Relaxed structures from a DFT study of one Bi atom on free-standing graphene with a four-atom hole (one C and its three neighbours) whose 6 rim atoms each carry one H

They can include metastable forms and reference structures, such as a clean host or a free molecule. Learned potentials proposed many of the starting structures, and made any amorphous part.

A slab (BiC68H6, net moment 1 μB), relaxed in r2SCAN+rVV10:
75
Lattice="14.7285 0 0 -7.3642 12.7552 0 0 0 14" pbc="T T F"
H -6.326 11.262 5.659
H -5.552 12.6 5.656
H 0.439 1.692 6.272
H 6.118 11.528 6.276
C 2.51 0.1 6.435
C 8.532 10.532 6.439
C -4.898 9.875 6.509
C -3.67 10.622 6.509
C -3.637 12.059 6.507
C 2.518 1.53 6.627
C 1.329 2.224 6.578
C 7.298 9.809 6.631
C 6.102 10.492 6.582
C 4.927 -0.001 6.749
C -2.444 9.914 6.711
C -4.9 8.488 6.752
C -2.448 8.498 6.84
C -1.22 10.625 6.84
C 4.928 1.429 6.91
C 3.724 2.171 6.921
C -3.672 7.784 6.857
C 8.591 7.772 6.912
C 7.346 8.444 6.925
C -1.214 12.042 6.856
C 7.369 -0.001 6.999
C 6.141 2.126 7.042
C 1.24 3.562 6.975
C -3.68 6.373 6.999
C 8.593 6.374 7.044
C -1.223 7.79 6.996
C 0.002 8.502 7.039
C 0.007 9.918 6.997
C 4.899 9.899 6.979
C 7.366 1.417 7.054
C 8.579 2.13 7.143
C 6.139 3.545 7.136
C 8.586 3.546 7.148
C 3.698 3.568 7.09
C 2.466 4.267 7.121
C 9.809 4.26 7.143
C -2.456 5.665 7.093
C 7.363 5.665 7.138
C 9.82 5.667 7.055
C -1.228 6.376 7.102
C 1.228 7.794 7.134
C 6.123 7.768 7.093
C 4.901 8.486 7.124
C 1.227 10.63 7.103
C 1.23 12.048 7.093
C 9.809 0.008 7.226
C 9.802 1.423 7.236
C 11.032 3.554 7.235
C 0 4.243 7.186
C 4.921 4.261 7.175
C 7.362 4.252 7.151
C 12.262 4.256 7.225
C -0.001 5.656 7.165
C 2.456 5.676 7.219
C 4.91 5.668 7.23
C 1.227 6.378 7.168
C 6.134 6.363 7.176
C 3.676 7.79 7.22
C 2.454 8.503 7.169
C 2.465 9.927 7.167
C 3.689 10.633 7.189
C 11.007 2.148 7.344
C 3.682 6.377 7.251
C -1.243 3.534 7.378
C 3.682 12.064 7.38
C 12.206 1.456 7.646
C 12.169 0.054 7.74
C 13.402 2.188 7.738
H -0.439 1.659 8.053
H 5.708 12.305 8.055
Bi -5.989 11.964 8.344

A slab (BiC68H6, net moment 1 μB), relaxed in r2SCAN+rVV10:
75
Lattice="14.7285 0 0 -7.3642 12.7552 0 0 0 14" pbc="T T F"
H -5.626 12.371 5.082
C 2.6 0.087 5.526
H 0.414 1.663 5.482
C 2.533 1.475 5.754
C 1.318 2.188 5.762
C -3.656 12.077 5.908
C 4.934 0.013 6.14
C 3.729 2.155 6.09
C -3.679 10.637 6.091
C 4.937 1.431 6.173
C 1.243 3.526 6.17
C -2.449 9.926 6.198
C 6.153 2.136 6.309
C 6.146 3.55 6.343
C 3.7 3.557 6.251
C 2.469 4.254 6.293
C 9.828 5.667 6.332
C -3.673 6.373 6.309
C 8.601 6.37 6.345
C -3.667 7.792 6.269
C -4.891 8.502 6.309
C -2.444 8.505 6.279
C -4.886 9.921 6.305
C -1.214 10.632 6.288
C -1.215 12.052 6.294
C 7.37 0.004 6.423
C 7.369 1.424 6.401
C 8.591 3.549 6.409
C 0.005 4.223 6.415
C 4.921 4.261 6.353
C 7.369 4.257 6.371
C 9.816 4.261 6.406
C 0.007 5.645 6.416
C -2.449 5.663 6.374
C 2.462 5.663 6.434
C 4.912 5.667 6.445
C 7.369 5.67 6.381
C -1.219 6.371 6.399
C 1.233 6.372 6.437
C 6.138 6.372 6.445
C -1.216 7.79 6.366
C 8.608 7.775 6.368
C 0.009 8.502 6.435
C 0.01 9.924 6.438
C 8.584 2.136 6.474
C 11.035 3.56 6.532
C 12.268 4.254 6.506
C 3.686 6.374 6.503
C 1.233 7.791 6.498
C 6.136 7.776 6.527
C 7.375 8.441 6.492
H 6.212 11.599 6.513
C 9.798 1.434 6.648
C 3.683 7.792 6.616
C 2.461 8.507 6.62
C 7.386 9.841 6.609
C 1.231 10.633 6.596
C 8.603 10.569 6.596
H -6.215 11.634 6.55
C 1.228 12.053 6.577
C 9.803 0.017 6.739
C 11.001 2.165 6.728
C -1.236 3.53 6.659
C 4.908 8.501 6.674
C 2.465 9.928 6.725
C 4.908 9.91 6.846
C 6.186 10.571 6.842
C 3.69 10.637 6.919
C 3.657 12.089 7.046
C 12.186 1.502 7.114
C 13.406 2.205 7.103
C 12.117 0.128 7.403
H -0.43 1.682 7.424
H 5.613 12.465 7.895
Bi 7.548 10.589 8.918

A slab (BiC68H6, net moment 1 μB), relaxed in r2SCAN+rVV10:
75
Lattice="14.7285 0 0 -7.3642 12.7552 0 0 0 14" pbc="T T F"
H -6.158 11.453 5.086
C 8.593 10.47 5.53
H 6.136 11.578 5.499
C 7.357 9.835 5.762
C 6.134 10.532 5.776
C -4.918 9.892 5.908
C 7.368 8.459 6.095
C 9.825 8.486 6.14
C -3.682 10.633 6.088
C 8.598 7.775 6.175
C -2.451 9.923 6.196
C 4.937 9.927 6.184
C 7.378 0.004 6.31
C 7.375 1.421 6.331
C 6.153 2.132 6.338
C 7.368 5.667 6.342
C 8.596 6.368 6.309
C -3.675 7.792 6.293
C 6.139 7.783 6.257
C -2.446 8.5 6.287
C 4.92 8.501 6.302
C -1.218 10.63 6.279
C -3.665 12.037 6.3
C -1.212 12.046 6.267
C -2.439 12.75 6.303
C 4.94 1.424 6.359
C 8.587 2.134 6.409
C 6.143 3.548 6.374
C 8.591 3.55 6.41
C 4.92 4.263 6.438
C 7.367 4.255 6.369
C 4.917 5.678 6.442
C 9.821 5.672 6.401
C -3.678 6.38 6.422
C 6.14 6.374 6.353
C -1.22 7.795 6.437
C 3.696 7.801 6.439
C 0.011 8.507 6.437
C 2.468 8.512 6.444
C 0.015 9.924 6.37
C 2.484 9.937 6.426
C 1.242 10.636 6.407
C 3.715 10.649 6.43
C 1.24 12.055 6.382
C 9.818 0.013 6.517
C 9.803 1.428 6.54
H 0.429 1.585 6.514
C 3.746 2.157 6.481
C 3.702 3.563 6.517
C 9.811 4.264 6.476
C 3.692 6.386 6.502
C 1.239 7.802 6.501
C 2.518 0.031 6.592
C 2.539 1.448 6.601
C -2.455 5.675 6.577
C 2.463 5.679 6.612
C -1.224 6.383 6.595
C 1.233 6.381 6.618
H -5.813 12.33 6.553
C 10.994 2.156 6.736
C 11.026 3.563 6.652
C 2.461 4.264 6.666
C 12.256 4.267 6.741
C 0.004 5.666 6.723
C 3.694 12.071 6.675
C 1.307 2.123 6.837
C 1.241 3.56 6.84
C 0.002 4.251 6.916
C -1.272 3.554 7.047
C 12.162 0.054 7.118
C 12.16 1.462 7.125
C 13.317 2.209 7.409
H 5.696 12.298 7.441
H -0.619 1.674 7.901
Bi 1.978 0.941 8.914

A slab (BiC68H6, net moment 1 μB), relaxed in r2SCAN+rVV10:
75
Lattice="14.7285 0 0 -7.3642 12.7552 0 0 0 14" pbc="T T F"
H -6.177 11.436 4.85
C 8.575 10.471 5.33
H 6.116 11.578 5.294
C 7.341 9.842 5.588
C 6.117 10.54 5.597
C -4.928 9.907 5.726
C -3.703 10.651 5.91
C 7.354 8.477 5.965
C 9.812 8.504 5.996
C 4.923 9.945 6.033
C 4.909 0.031 6.133
H 0.397 1.621 6.051
C 6.128 7.804 6.146
C 8.585 7.793 6.056
C -2.476 9.95 6.065
C -3.699 12.083 6.057
C 7.361 0.029 6.237
C 2.499 0.081 6.201
C 4.918 1.448 6.238
C 2.493 1.478 6.248
C 8.584 6.392 6.228
C -3.691 7.815 6.167
C -2.464 8.527 6.16
C 4.907 8.523 6.175
C -0.006 9.951 6.247
C -1.238 10.657 6.157
C -1.231 12.076 6.153
C 7.36 1.446 6.284
C 1.289 2.185 6.26
C 3.713 2.178 6.288
C 6.14 2.156 6.283
C 6.132 3.572 6.323
C 7.356 4.278 6.328
C 7.356 5.691 6.28
C 9.808 5.695 6.322
C -3.693 6.404 6.313
C 6.13 6.397 6.272
C -1.238 7.822 6.299
C 1.223 7.823 6.346
C 3.681 7.825 6.312
C -0.007 8.532 6.296
C 2.455 8.535 6.304
C 2.47 9.961 6.295
C 1.227 10.661 6.292
C 3.702 10.672 6.288
C 1.225 12.079 6.297
H -5.816 12.356 6.332
C 9.808 0.034 6.429
C 8.577 2.157 6.37
C 3.687 3.585 6.362
C 8.579 3.572 6.372
C 2.455 4.286 6.446
C 4.911 4.288 6.35
C 9.8 4.286 6.417
C -2.469 5.699 6.443
C 2.451 5.701 6.445
C 4.906 5.699 6.351
C -1.24 6.407 6.436
C 1.219 6.404 6.431
C 3.679 6.409 6.381
C 9.796 1.451 6.474
C 1.223 3.562 6.468
C -0.012 5.685 6.511
C 3.687 12.091 6.541
C 10.995 2.176 6.639
C 11.017 3.585 6.563
C -0.018 4.271 6.633
C 12.246 4.291 6.603
C -1.267 3.576 6.828
C 12.175 0.07 6.949
C 12.183 1.477 6.968
C 13.353 2.225 7.2
H 5.719 12.305 7.227
H -0.532 1.71 7.632
Bi 8.247 11.038 9.15

A slab (BiC68H6, net moment 1 μB), relaxed in r2SCAN+rVV10:
75
Lattice="14.7285 0 0 -7.3642 12.7552 0 0 0 14" pbc="T T F"
H -6.168 11.445 5.194
C 8.601 10.453 5.609
H 6.07 11.529 5.587
C -4.88 9.867 5.923
C 7.409 9.85 5.963
C -3.665 10.609 6.102
C -4.87 8.466 6.167
C -2.439 9.909 6.233
C 6.19 10.634 6.196
C 4.951 -0.001 6.303
C -3.645 7.771 6.318
C 8.631 7.765 6.258
C -2.423 8.483 6.313
C 7.404 8.469 6.262
C -1.203 10.617 6.323
C -3.659 12.048 6.266
C -1.194 12.04 6.314
C 4.962 1.416 6.411
H 0.441 1.559 6.394
C 8.628 6.358 6.398
C 6.172 7.791 6.434
C 0.02 9.908 6.426
C 0.032 12.749 6.41
C 2.555 0.041 6.476
C 2.541 1.438 6.511
C 7.399 1.412 6.468
C 3.759 2.146 6.492
C 6.185 2.125 6.451
C 6.174 3.545 6.495
C 4.954 4.262 6.535
C 7.399 4.251 6.498
C 7.398 5.664 6.46
C 9.851 5.655 6.476
C -3.65 6.362 6.464
C 6.172 6.382 6.487
C -1.201 7.778 6.456
C 0.026 8.489 6.475
C 4.94 8.516 6.515
C 4.941 9.929 6.507
C 1.252 10.621 6.504
C 1.252 12.037 6.505
C 1.334 2.138 6.554
C 8.621 2.12 6.592
C 8.621 3.541 6.555
C 3.729 3.554 6.563
C 9.843 4.246 6.59
C -2.429 5.659 6.608
C 4.946 5.675 6.558
C -1.202 6.363 6.599
C 1.255 6.363 6.629
C 3.716 6.38 6.607
C 1.253 7.782 6.553
C 3.713 7.799 6.589
C 2.483 8.501 6.564
C 2.481 9.922 6.576
C 1.265 3.518 6.713
C 2.496 4.249 6.664
C 0.022 5.641 6.694
C 2.489 5.666 6.656
C 3.714 10.647 6.699
H -5.75 12.316 6.678
C 2.465 12.738 6.746
C 9.823 1.42 6.782
C 11.059 3.543 6.772
C 0.014 4.228 6.845
C -2.441 4.253 6.807
C 11.032 2.139 6.939
C 3.654 12.037 6.983
C -1.234 3.55 7.051
C 12.209 1.475 7.375
C 13.37 2.198 7.489
C 12.038 0.042 7.805
H -0.506 1.72 7.948
Bi 6.509 11.546 8.33
H 11.573 0.073 8.806

A slab (BiC68H6, net moment 1 μB), relaxed in r2SCAN+rVV10:
75
Lattice="14.7285 0 0 -7.3642 12.7552 0 0 0 14" pbc="T T F"
Bi -6 12.366 5.137
H 8.642 9.693 5.182
C 8.605 10.313 6.094
H 6.135 11.604 6.61
C -4.867 9.878 6.844
C 7.333 9.862 6.775
C 6.163 10.565 6.918
C 2.433 0.051 7.146
C 7.365 8.487 7.142
C -3.682 10.636 7.069
C -3.666 12.064 7.138
H 0.384 1.663 7.24
C 8.598 7.793 7.187
C -4.88 8.512 7.154
C 4.903 0.012 7.289
C -2.447 9.938 7.311
C 4.912 1.449 7.406
C 2.469 1.499 7.37
C 1.295 2.202 7.448
C 8.595 6.402 7.393
C -3.666 7.817 7.417
C 6.145 7.817 7.383
C -2.442 8.527 7.441
C 4.943 9.957 7.365
C -1.22 10.653 7.409
C -1.22 12.066 7.369
C 7.367 0.026 7.469
C 7.362 1.446 7.491
C 3.702 2.175 7.47
C 6.131 2.152 7.471
C 6.133 3.574 7.524
C 7.36 4.282 7.524
C 7.364 5.696 7.469
C 9.821 5.698 7.522
C 6.143 6.404 7.491
C 4.925 8.538 7.458
C 0.018 9.951 7.543
C 8.576 2.159 7.586
C 3.688 3.586 7.587
C 8.583 3.577 7.574
C 4.916 4.29 7.573
C 9.806 4.294 7.628
C 4.917 5.704 7.592
C -3.677 6.407 7.557
C -1.213 7.821 7.606
C 3.7 7.834 7.61
C 0.015 8.534 7.613
C 2.476 8.541 7.627
C 2.492 9.965 7.621
C 1.244 10.663 7.593
C 3.728 10.674 7.614
C 1.235 12.082 7.565
C 9.815 0.042 7.696
C 9.801 1.456 7.718
C 1.232 3.58 7.719
C 2.464 4.294 7.698
C -2.456 5.703 7.714
C 2.467 5.71 7.73
C -1.223 6.412 7.74
C 1.238 6.411 7.742
C 3.696 6.417 7.658
C 1.243 7.829 7.67
C 11.025 3.592 7.801
C 0.006 5.691 7.82
C 3.698 12.104 7.843
H -5.68 12.314 7.772
C 10.998 2.184 7.893
C -2.475 4.294 7.858
C 0 4.277 7.916
C -1.258 3.577 8.093
C 12.185 1.491 8.243
C 12.174 0.083 8.25
C 13.361 2.234 8.457
H 5.715 12.322 8.543
H -0.516 1.71 8.863

A slab (BiC68H6, net moment 1 μB), relaxed in r2SCAN+rVV10:
75
Lattice="14.7285 0 0 -7.3642 12.7552 0 0 0 14" pbc="T T F"
H -5.662 12.363 4.972
H 0.399 1.67 5.32
C 2.576 0.089 5.386
C 2.515 1.48 5.601
C 1.302 2.193 5.606
C -3.677 12.084 5.757
C 3.711 2.162 5.935
C -3.701 10.641 5.938
C 4.915 0.022 5.977
C 4.92 1.439 6.018
C 1.227 3.532 6.012
C -2.466 9.93 6.023
C 3.684 3.563 6.098
C 2.453 4.259 6.132
C -2.46 8.512 6.12
C -1.233 10.639 6.093
H 6.21 11.621 6.101
C -1.233 12.06 6.111
C 7.352 0.013 6.235
C 7.352 1.433 6.248
C 6.137 2.144 6.166
C 6.13 3.56 6.221
C 4.905 4.268 6.216
C -1.234 6.377 6.247
C 1.218 6.378 6.246
C 11.039 6.384 6.218
C -3.684 7.802 6.154
C -1.231 7.796 6.193
C -4.904 8.517 6.222
C -0.007 8.509 6.224
C -4.897 9.934 6.192
C -0.008 9.931 6.22
C 8.567 2.147 6.343
C 8.574 3.56 6.319
C -0.011 4.229 6.262
C 7.352 4.268 6.283
C 9.8 4.272 6.328
C -2.465 5.671 6.259
C -0.009 5.651 6.25
C 2.446 5.671 6.257
C 4.897 5.675 6.3
C 7.352 5.682 6.311
C 9.811 5.682 6.273
C 3.669 6.382 6.324
C 6.123 6.379 6.328
C 8.584 6.391 6.308
C 1.22 7.798 6.275
C 8.59 7.796 6.339
C 6.154 10.563 6.286
C 11.02 3.567 6.424
C 12.254 4.262 6.39
C 3.666 7.8 6.385
C 6.119 7.791 6.368
C 2.446 8.513 6.356
C 4.893 8.508 6.408
C 7.35 8.476 6.393
C 2.454 9.94 6.434
C 4.904 9.93 6.424
C 7.34 9.882 6.403
C 1.215 10.643 6.352
C 1.212 12.061 6.354
C 9.789 0.023 6.518
C 9.784 1.442 6.486
C -1.249 3.534 6.518
H -6.218 11.646 6.498
C 10.99 2.165 6.579
C 8.593 10.58 6.62
C 3.676 10.651 6.563
C 3.648 12.085 6.759
C 12.182 1.486 6.933
C 13.398 2.2 6.939
C 12.114 0.1 7.161
H -0.432 1.676 7.238
H 5.607 12.385 7.614
Bi -5.91 10.582 9.028

A slab (BiC68H6, net moment 1 μB), relaxed in r2SCAN+rVV10:
75
Lattice="14.7285 0 0 -7.3642 12.7552 0 0 0 14" pbc="T T F"
Bi -1.193 2.395 4.97
H 6.168 11.404 6.401
H -6.125 11.538 6.793
C 6.147 10.434 6.871
C 7.381 9.804 7.112
C 8.607 10.501 7.102
C 4.928 9.871 7.28
C 13.459 2.163 7.377
H -0.385 1.56 7.478
C 7.372 8.437 7.481
C 4.917 8.468 7.538
C -4.925 9.908 7.531
C 3.7 10.615 7.47
C 12.23 1.423 7.603
C 11.017 2.132 7.636
C 6.142 7.755 7.579
C 8.601 7.763 7.64
C 2.473 9.913 7.61
C 3.691 12.042 7.598
C 2.453 12.743 7.629
C 12.23 0.055 7.716
C 9.809 1.408 7.674
C 8.589 2.116 7.731
C 11.048 3.546 7.7
C 9.828 4.243 7.75
C 6.145 6.35 7.731
C 8.602 6.354 7.743
C 3.689 7.778 7.703
C 2.463 8.489 7.699
C 9.821 8.484 7.667
C 1.235 10.62 7.69
C 1.227 12.034 7.663
C -0.001 12.745 7.734
C 7.366 1.407 7.765
C 8.599 3.529 7.755
C -1.208 3.552 7.824
C 7.374 4.236 7.793
C -2.439 4.255 7.81
C 7.372 5.649 7.757
C 4.919 5.653 7.824
C 9.827 5.659 7.79
C -3.679 6.372 7.837
C 3.689 6.363 7.829
C -3.684 7.788 7.798
C 1.235 7.786 7.831
C -2.456 8.501 7.806
C 0.003 8.498 7.825
C -2.473 9.925 7.803
C 0.001 9.916 7.776
C -3.706 10.633 7.788
C -1.229 10.624 7.808
C -1.228 12.041 7.801
C 6.151 2.117 7.855
C 6.15 3.532 7.855
C 4.928 4.245 7.906
C -2.448 5.667 7.89
C 2.465 5.66 7.944
C -1.22 6.372 7.922
C -1.225 7.794 7.856
H 5.813 12.332 7.887
C -2.447 12.752 7.926
C 4.929 1.411 7.965
C 3.707 3.544 8.042
C 0.004 5.657 8.016
C 1.234 6.371 7.954
C -3.691 12.054 8.038
C 3.728 2.135 8.122
C 0.001 4.232 8.087
C 2.477 4.248 8.073
C 1.261 3.529 8.274
C 2.548 0.032 8.434
C 2.535 1.438 8.439
C 1.357 2.185 8.637
H -5.724 12.267 8.709
H 0.496 1.665 9.03
